Relaxed structures from a DFT study of NF3 adsorbed on 4H-SiC(0001), with one H on each top Si atom

They can include metastable forms and reference structures, such as a clean host or a free molecule. Learned potentials proposed many of the starting structures, and made any amorphous part.

A slab (C48F3H24NSi48), relaxed in r2SCAN+rVV10 with the first 36 atoms held:
124
Lattice="10.6518 0 0 -5.3259 9.2248 0 0 0 28" pbc="T T F"
H 0 0 5
H 5.326 0 5
H 2.663 1.537 5
H 7.989 1.537 5
H 0 3.075 5
H 5.326 3.075 5
H -2.663 4.612 5
H 2.663 4.612 5
H 0 6.15 5
H 5.326 6.15 5
H -2.663 7.687 5
H 2.663 7.687 5
C 0 0 6.098
C 5.326 0 6.098
C 2.663 1.537 6.098
C 7.989 1.537 6.098
C 0 3.075 6.098
C 5.326 3.075 6.098
C -2.663 4.612 6.098
C 2.663 4.612 6.098
C 0 6.15 6.098
C 5.326 6.15 6.098
C -2.663 7.687 6.098
C 2.663 7.687 6.098
Si 3.551 0 6.729
Si 8.877 0 6.729
Si 0.888 1.537 6.729
Si 6.213 1.537 6.729
Si -1.775 3.075 6.729
Si 3.551 3.075 6.729
Si 0.888 4.612 6.729
Si 6.213 4.612 6.729
Si -1.775 6.15 6.729
Si 3.551 6.15 6.729
Si -4.438 7.687 6.729
Si 0.888 7.687 6.729
C 3.551 0 8.617
C 8.877 0 8.617
C 0.888 1.537 8.617
C 6.214 1.537 8.617
C -1.775 3.075 8.617
C 3.551 3.075 8.617
C 0.888 4.612 8.617
C 6.214 4.612 8.617
C -1.775 6.15 8.617
C 3.551 6.15 8.617
C -4.438 7.687 8.617
C 0.888 7.687 8.617
Si 0 0 9.246
Si 5.326 0 9.246
Si 2.663 1.537 9.246
Si 7.989 1.537 9.246
Si 0 3.075 9.246
Si 5.326 3.075 9.246
Si -2.663 4.612 9.246
Si 2.663 4.612 9.245
Si 0 6.15 9.245
Si 5.326 6.15 9.246
Si -2.663 7.687 9.246
Si 2.663 7.687 9.246
C 0 0 11.129
C 5.327 0 11.129
C 2.663 1.537 11.129
C 7.989 1.537 11.129
C 0 3.075 11.129
C 5.327 3.075 11.129
C -2.663 4.612 11.129
C 2.663 4.612 11.129
C 0 6.15 11.129
C 5.327 6.15 11.129
C -2.663 7.687 11.129
C 2.664 7.687 11.129
Si 1.776 0 11.764
Si 7.102 0 11.764
Si -0.887 1.537 11.764
Si 4.439 1.537 11.764
Si 1.776 3.075 11.763
Si 7.102 3.075 11.764
Si -0.887 4.612 11.764
Si 4.439 4.612 11.762
Si -3.55 6.15 11.764
Si 1.776 6.15 11.763
Si -0.887 7.687 11.763
Si 4.439 7.687 11.764
C 1.776 0 13.656
C 7.102 0 13.657
C -0.887 1.537 13.656
C 4.439 1.537 13.656
C 1.776 3.075 13.655
C 7.102 3.075 13.657
C -0.887 4.612 13.656
C 4.439 4.612 13.653
C -3.55 6.15 13.656
C 1.775 6.15 13.654
C -0.887 7.687 13.656
C 4.439 7.687 13.656
Si 0.001 0 14.273
Si 5.326 0 14.273
Si 2.664 1.537 14.272
Si 7.99 1.537 14.273
Si 0.001 3.075 14.274
Si 5.326 3.075 14.273
Si -2.662 4.612 14.273
Si 2.664 4.613 14.269
Si 0.001 6.15 14.272
Si 5.326 6.149 14.273
Si -2.662 7.687 14.273
Si 2.663 7.686 14.273
H 0.001 0 15.764
H 5.326 0 15.763
H 2.664 1.535 15.762
H 7.99 1.537 15.764
H 0.002 3.075 15.764
H 5.323 3.077 15.764
H -2.662 4.612 15.764
H 2.669 4.616 15.756
H 5.324 6.147 15.763
H 0 6.152 15.762
H -2.662 7.688 15.763
H 2.662 7.684 15.764
F 2.224 3.094 18.094
F 1.026 4.871 18.102
F 3.129 4.995 18.492
N 2.02 4.246 18.831

A slab (C48F3H24NSi48), relaxed in r2SCAN+rVV10 with the first 36 atoms held:
124
Lattice="10.6518 0 0 -5.3259 9.2248 0 0 0 28" pbc="T T F"
H 0 0 5
H 5.326 0 5
H 2.663 1.537 5
H 7.989 1.537 5
H 0 3.075 5
H 5.326 3.075 5
H -2.663 4.612 5
H 2.663 4.612 5
H 0 6.15 5
H 5.326 6.15 5
H -2.663 7.687 5
H 2.663 7.687 5
C 0 0 6.098
C 5.326 0 6.098
C 2.663 1.537 6.098
C 7.989 1.537 6.098
C 0 3.075 6.098
C 5.326 3.075 6.098
C -2.663 4.612 6.098
C 2.663 4.612 6.098
C 0 6.15 6.098
C 5.326 6.15 6.098
C -2.663 7.687 6.098
C 2.663 7.687 6.098
Si 3.551 0 6.729
Si 8.877 0 6.729
Si 0.888 1.537 6.729
Si 6.213 1.537 6.729
Si -1.775 3.075 6.729
Si 3.551 3.075 6.729
Si 0.888 4.612 6.729
Si 6.213 4.612 6.729
Si -1.775 6.15 6.729
Si 3.551 6.15 6.729
Si -4.438 7.687 6.729
Si 0.888 7.687 6.729
C 3.551 0 8.617
C 8.877 0 8.617
C 0.888 1.537 8.617
C 6.214 1.537 8.617
C -1.775 3.075 8.617
C 3.551 3.075 8.617
C 0.888 4.612 8.617
C 6.214 4.612 8.617
C -1.775 6.15 8.617
C 3.551 6.15 8.617
C -4.438 7.687 8.617
C 0.888 7.687 8.617
Si 0 0 9.246
Si 5.326 0 9.246
Si 2.663 1.538 9.246
Si 7.989 1.538 9.246
Si 0 3.075 9.246
Si 5.326 3.075 9.246
Si -2.663 4.612 9.246
Si 2.663 4.612 9.246
Si 0 6.15 9.246
Si 5.326 6.15 9.246
Si -2.663 7.687 9.246
Si 2.663 7.687 9.246
C 0 0 11.129
C 5.326 0 11.13
C 2.663 1.538 11.129
C 7.989 1.538 11.13
C 0 3.075 11.129
C 5.326 3.075 11.13
C -2.663 4.612 11.129
C 2.663 4.612 11.13
C 0 6.15 11.13
C 5.326 6.15 11.13
C -2.663 7.687 11.13
C 2.663 7.687 11.129
Si 1.775 0 11.763
Si 7.102 0 11.764
Si -0.887 1.538 11.764
Si 4.438 1.538 11.764
Si 1.776 3.075 11.764
Si 7.101 3.075 11.764
Si -0.888 4.612 11.764
Si 4.439 4.612 11.764
Si -3.55 6.15 11.763
Si 1.776 6.15 11.764
Si -0.887 7.687 11.765
Si 4.438 7.687 11.764
C 1.775 0 13.655
C 7.102 0 13.656
C -0.887 1.538 13.657
C 4.438 1.538 13.655
C 1.776 3.075 13.657
C 7.102 3.075 13.657
C -0.888 4.612 13.655
C 4.439 4.613 13.657
C -3.551 6.15 13.655
C 1.776 6.15 13.655
C -0.887 7.687 13.659
C 4.438 7.687 13.657
Si 0.001 0 14.273
Si 5.327 0.002 14.273
Si 2.663 1.537 14.273
Si 7.989 1.538 14.273
Si 0 3.075 14.273
Si 5.326 3.075 14.273
Si -2.662 4.613 14.273
Si 2.663 4.613 14.273
Si 0.001 6.148 14.272
Si 5.326 6.15 14.273
Si -2.664 7.688 14.27
Si 2.663 7.687 14.273
H 0.002 0 15.764
H 5.33 0.009 15.762
H 2.665 1.534 15.764
H 7.989 1.537 15.764
H -0.001 3.076 15.764
H 5.325 3.074 15.764
H -2.661 4.615 15.764
H 2.663 4.614 15.764
H 0.005 6.14 15.762
H 5.328 6.15 15.764
H -2.674 7.688 15.759
H 2.66 7.687 15.764
N -1.009 7.652 18.011
F -1.806 6.548 18.252
F -1.861 8.69 18.341
F -0.161 7.629 19.099

A slab (C48F3H24NSi48), relaxed in r2SCAN+rVV10 with the first 36 atoms held:
124
Lattice="10.6518 0 0 -5.3259 9.2248 0 0 0 28" pbc="T T F"
H 0 0 5
H 5.326 0 5
H 2.663 1.537 5
H 7.989 1.537 5
H 0 3.075 5
H 5.326 3.075 5
H -2.663 4.612 5
H 2.663 4.612 5
H 0 6.15 5
H 5.326 6.15 5
H -2.663 7.687 5
H 2.663 7.687 5
C 0 0 6.098
C 5.326 0 6.098
C 2.663 1.537 6.098
C 7.989 1.537 6.098
C 0 3.075 6.098
C 5.326 3.075 6.098
C -2.663 4.612 6.098
C 2.663 4.612 6.098
C 0 6.15 6.098
C 5.326 6.15 6.098
C -2.663 7.687 6.098
C 2.663 7.687 6.098
Si 3.551 0 6.729
Si 8.877 0 6.729
Si 0.888 1.537 6.729
Si 6.213 1.537 6.729
Si -1.775 3.075 6.729
Si 3.551 3.075 6.729
Si 0.888 4.612 6.729
Si 6.213 4.612 6.729
Si -1.775 6.15 6.729
Si 3.551 6.15 6.729
Si -4.438 7.687 6.729
Si 0.888 7.687 6.729
C 3.551 0 8.617
C 8.877 0 8.617
C 0.888 1.538 8.617
C 6.214 1.537 8.617
C -1.775 3.075 8.617
C 3.551 3.075 8.617
C 0.888 4.612 8.617
C 6.214 4.612 8.617
C -1.775 6.15 8.617
C 3.551 6.15 8.617
C -4.438 7.687 8.617
C 0.888 7.687 8.617
Si 0 0 9.246
Si 5.326 0 9.246
Si 2.663 1.537 9.246
Si 7.989 1.537 9.246
Si 0 3.075 9.246
Si 5.326 3.075 9.246
Si -2.663 4.612 9.246
Si 2.663 4.612 9.246
Si 0 6.15 9.246
Si 5.326 6.15 9.246
Si -2.663 7.687 9.246
Si 2.663 7.687 9.246
C 0 0 11.129
C 5.326 0 11.129
C 2.663 1.537 11.129
C 7.989 1.537 11.129
C 0 3.075 11.13
C 5.326 3.075 11.129
C -2.663 4.612 11.13
C 2.663 4.612 11.129
C 0 6.15 11.13
C 5.326 6.15 11.129
C -2.663 7.688 11.129
C 2.663 7.688 11.129
Si 1.776 0 11.764
Si 7.101 0 11.764
Si -0.888 1.537 11.763
Si 4.438 1.538 11.764
Si 1.776 3.075 11.763
Si 7.101 3.075 11.763
Si -0.888 4.612 11.765
Si 4.438 4.612 11.764
Si -3.551 6.15 11.763
Si 1.776 6.15 11.763
Si -0.888 7.688 11.763
Si 4.439 7.687 11.764
C 1.776 0 13.657
C 7.102 0 13.657
C -0.888 1.537 13.655
C 4.438 1.538 13.656
C 1.776 3.075 13.655
C 7.101 3.075 13.655
C -0.887 4.612 13.66
C 4.438 4.612 13.657
C -3.551 6.15 13.655
C 1.776 6.15 13.655
C -0.888 7.688 13.655
C 4.439 7.687 13.656
Si 0 0 14.273
Si 5.326 0 14.273
Si 2.663 1.538 14.273
Si 7.989 1.538 14.273
Si 0.001 3.073 14.271
Si 5.326 3.075 14.273
Si 2.663 4.613 14.273
Si 7.987 4.612 14.271
Si 0.001 6.152 14.271
Si 5.326 6.15 14.273
Si -2.663 7.687 14.273
Si 2.663 7.687 14.273
H -0.001 0.001 15.764
H 5.325 -0.001 15.764
H 2.663 1.539 15.764
H 7.991 1.541 15.764
H 0.008 3.062 15.761
H 5.328 3.075 15.764
H 2.659 4.612 15.764
H 7.974 4.613 15.761
H 0.008 6.163 15.761
H 5.328 6.15 15.764
H -2.661 7.684 15.764
H 2.663 7.686 15.764
N -0.886 4.605 17.941
F -1.521 3.54 18.55
F 0.355 4.577 18.548
F -1.481 5.683 18.568
